Relaxed surfaces of K3BiTe3 (P213)

Miller indices refer to the conventional cell with roughly a = 10.3 Å. A slab's termination, or an adsorbate's site, needn't be the most stable one. Unless it was free, the lattice is the bulk crystal's, which may come from another functional.

A (100) slab (4 Bi, 12 K and 12 Te atoms), relaxed in r2SCAN+rVV10:
28
Lattice="10.2748 0 0 0 10.2748 0 0 0 25.4009" pbc="T T F"
Te 8.996 5.193 7.634
K 1.905 6.571 7.982
K 8.208 8.547 8.23
Te 4.941 7.937 8.953
K 5.93 4.433 9.323
Bi 4.664 0.391 9.863
Te 7.424 1.233 10.018
Te 2.299 3.818 10.063
Bi 9.829 4.819 10.319
Te 0.037 7.626 10.995
K 0.635 0.887 11.255
K 3.298 6.897 11.915
K 7.002 8.44 11.984
Te 3.905 10.261 12.618
Te 6.37 5.124 12.783
K 3.273 3.302 13.417
K 6.976 1.759 13.486
K 9.64 6.024 14.146
Te 10.237 2.489 14.406
Bi 0.446 9.956 15.082
Te 7.976 8.956 15.338
Te 2.851 6.37 15.383
Bi 5.611 5.529 15.538
K 4.345 9.57 16.078
Te 5.334 2.8 16.448
K 2.067 3.41 17.171
K 8.37 1.434 17.419
Te 1.278 0.056 17.767

A (110) slab (8 Bi, 24 K and 24 Te atoms), relaxed in r2SCAN+rVV10:
56
Lattice="10.2748 0 0 0 14.5307 0 0 0 29.7625" pbc="T T F"
Te 8.973 12.135 7.847
Te 7.733 2.93 8.587
Te 2.52 10.12 8.631
K 5.8 11.111 8.58
Bi 0.189 3.685 8.841
K 1.727 13.421 9.145
K 7.13 6.242 9.39
Bi 10.074 10.177 9.578
K 4.471 2.505 9.71
Te 0.072 6.164 10.295
K 8.443 14.476 10.387
K 3.259 7.375 10.457
Te 5.003 13.79 10.65
Te 1.19 1.895 10.9
Te 6.38 8.964 11.37
K 8.427 3.597 12.033
K 3.34 10.962 11.998
Te 0.028 11.768 12.052
Te 5.174 4.831 12.164
K 1.805 4.689 13.007
K 9.537 8.394 13.037
K 7.018 11.94 13.075
Bi 4.71 0.576 13.213
Bi 5.539 7.315 13.62
Te 2.782 8.137 13.922
Te 7.498 0.881 13.952
K 0.772 14.493 14.117
Te 3.958 12.844 14.828
Te 9.096 5.319 14.935
K 5.909 3.67 15.646
Te 2.36 2.751 15.811
Te 7.92 10.026 15.841
Bi 0.401 10.849 16.142
Bi 9.847 3.057 16.55
K 1.881 6.223 16.687
K 4.399 9.769 16.726
K 6.942 13.475 16.755
Te 0.036 13.332 17.599
K 3.289 0.036 17.729
Te 5.165 6.395 17.711
K 8.477 7.201 17.764
Te 1.243 9.2 18.393
Te 6.327 1.737 18.863
Te 10.141 4.373 19.112
K 8.397 10.788 19.305
K 3.306 3.687 19.376
Te 5.21 11.999 19.467
K 9.608 1.128 20.052
Bi 4.936 7.986 20.185
K 1.993 11.922 20.372
K 6.864 4.743 20.617
Bi 5.326 14.478 20.922
Te 7.658 8.043 21.131
Te 2.596 0.702 21.176
K 0.662 7.052 21.182
Te 3.836 6.028 21.915

A (111) slab (8 Bi, 24 K and 24 Te atoms), relaxed in r2SCAN+rVV10 with the first 20 atoms held:
56
Lattice="14.5307 0 0 7.2654 12.584 0 0 0 26.2609" pbc="T T F"
K 15.533 3.616 10.913
K 9.896 9.908 10.913
K 18.163 11.644 10.913
Te 2.839 0.648 11.915
Te 12.55 2.135 11.915
Te 6.407 9.802 11.915
K 11.966 5.676 12.369
K 18.163 7.525 12.369
K 13.463 11.967 12.369
K 7.265 4.195 12.549
Te 15.325 5.669 13.712
Te 11.778 9.062 13.712
Te 16.49 10.437 13.712
K 9.753 1.436 13.82
K 3.633 3.42 13.82
K 8.411 7.728 13.82
K 0 0 14.112
Te 6.386 1.779 15.114
Te 9.797 4.641 15.114
Te 5.613 6.164 15.114
Te 11.541 0.85 7.766
Te 2.232 2.164 7.766
Te 8.024 9.569 7.766
K 16.792 5.66 7.877
K 11.037 7.795 7.877
K 15.763 11.712 7.877
K 7.265 4.195 8.54
Te 13.593 5.961 9.233
Te 17.103 8.791 9.233
Te 12.897 10.416 9.233
K 0 0 9.351
Bi 4.263 1.806 9.66
Bi 10.835 2.788 9.66
Bi 6.698 7.989 9.66
Te 8.294 1.564 10.544
Te 4.473 4.62 10.544
Te 9.03 6.4 10.544
Bi 14.531 8.389 10.485
Bi 13.985 3.826 15.456
Bi 18.755 10.199 15.456
Bi 10.852 11.143 15.456
K 14.531 8.389 15.748
Bi 7.265 4.195 16.377
Te 11.73 0.356 16.473
Te 1.709 2.248 16.473
Te 8.358 9.98 16.473
K 16.996 5.717 16.878
K 10.984 7.591 16.878
K 15.613 11.86 16.878
Te 13.626 5.493 17.814
Te 17.492 9.054 17.814
Te 12.475 10.621 17.814
K 4.544 1.329 17.938
K 11.108 3.271 17.938
K 6.144 7.985 17.938
K 0 0 18.315

A (201) slab (12 Bi, 36 K and 36 Te atoms), relaxed in r2SCAN+rVV10 with the first 28 atoms held:
84
Lattice="10.2748 0 0 0 22.9751 0 0 0 28.6207" pbc="T T F"
K 6.896 9.252 12.375
Te 7.923 5.786 12.626
Bi 0.395 6.716 12.631
K 3.277 10.656 12.963
Te 0.015 15.339 13.015
Bi 4.742 18.911 12.985
Te 10.26 9.546 13.114
K 3.379 14.572 13.224
Te 6.366 12.526 13.349
Te 9.046 1.065 13.362
K 4.382 5.88 13.499
Te 7.489 19.473 13.725
K 6.998 15.884 13.994
K 0.755 18.718 14.175
K 5.892 22.637 14.446
K 1.86 2.496 14.627
Te 2.352 21.883 14.896
K 9.52 12.501 15.121
Te 1.229 5.854 15.272
Te 3.908 17.315 15.258
K 8.516 3.808 15.397
Te 5.122 8.834 15.507
Te 5.153 3.041 15.606
Bi 9.879 22.445 15.636
K 8.415 7.724 15.657
Bi 5.533 11.664 15.99
Te 2.786 12.594 15.995
K 1.759 9.128 16.246
K 7.14 0.271 7.738
Te 7.742 19.798 7.98
Bi 0.202 20.547 7.996
K 3.216 1.621 8.422
Te 0.1 0.385 8.602
Te 6.123 3.484 8.574
K 3.173 5.6 8.726
Te 6.72 10.481 8.85
Te 9.016 14.477 8.923
Bi 3.948 10.037 8.99
K 4.491 19.709 9.205
Te 0.098 6.534 9.278
K 7.061 6.859 9.359
K 0.033 9.839 9.572
K 1.762 15.992 9.839
K 5.845 13.55 10.013
Te 2.445 12.5 10.168
K 9.42 3.468 10.379
Te 1.2 19.47 10.503
K 8.452 17.496 10.614
Te 5.182 22.731 10.731
Te 3.927 8.008 10.954
Te 5.047 16.826 11.006
K 8.43 21.505 11.08
Bi 5.539 2.615 11.28
Bi 9.71 13.127 11.278
Te 2.777 3.407 11.394
K 1.8 22.838 11.651
K 6.937 18.517 16.969
Te 7.915 14.973 17.227
Bi 4.573 5.253 17.343
Bi 0.402 15.765 17.341
K 3.292 19.851 17.54
Te 10.185 1.554 17.615
Te 9.065 10.372 17.666
Te 0.044 18.624 17.89
K 3.315 0.885 18.007
Te 6.338 21.885 18.117
K 4.283 14.912 18.241
Te 7.582 5.88 18.453
K 0.707 4.83 18.607
K 6.899 2.388 18.782
K 5.171 8.541 19.049
K 1.923 11.521 19.262
Te 5.235 11.846 19.343
K 9.629 21.646 19.416
Bi 9.085 8.344 19.631
Te 3.879 3.903 19.698
Te 1.583 7.899 19.77
K 8.311 12.78 19.895
Te 0.985 14.896 20.047
Te 5.237 17.995 20.018
K 8.354 16.759 20.198
Bi 5.339 20.809 20.625
Te 2.605 21.557 20.64
K 2.003 18.109 20.883
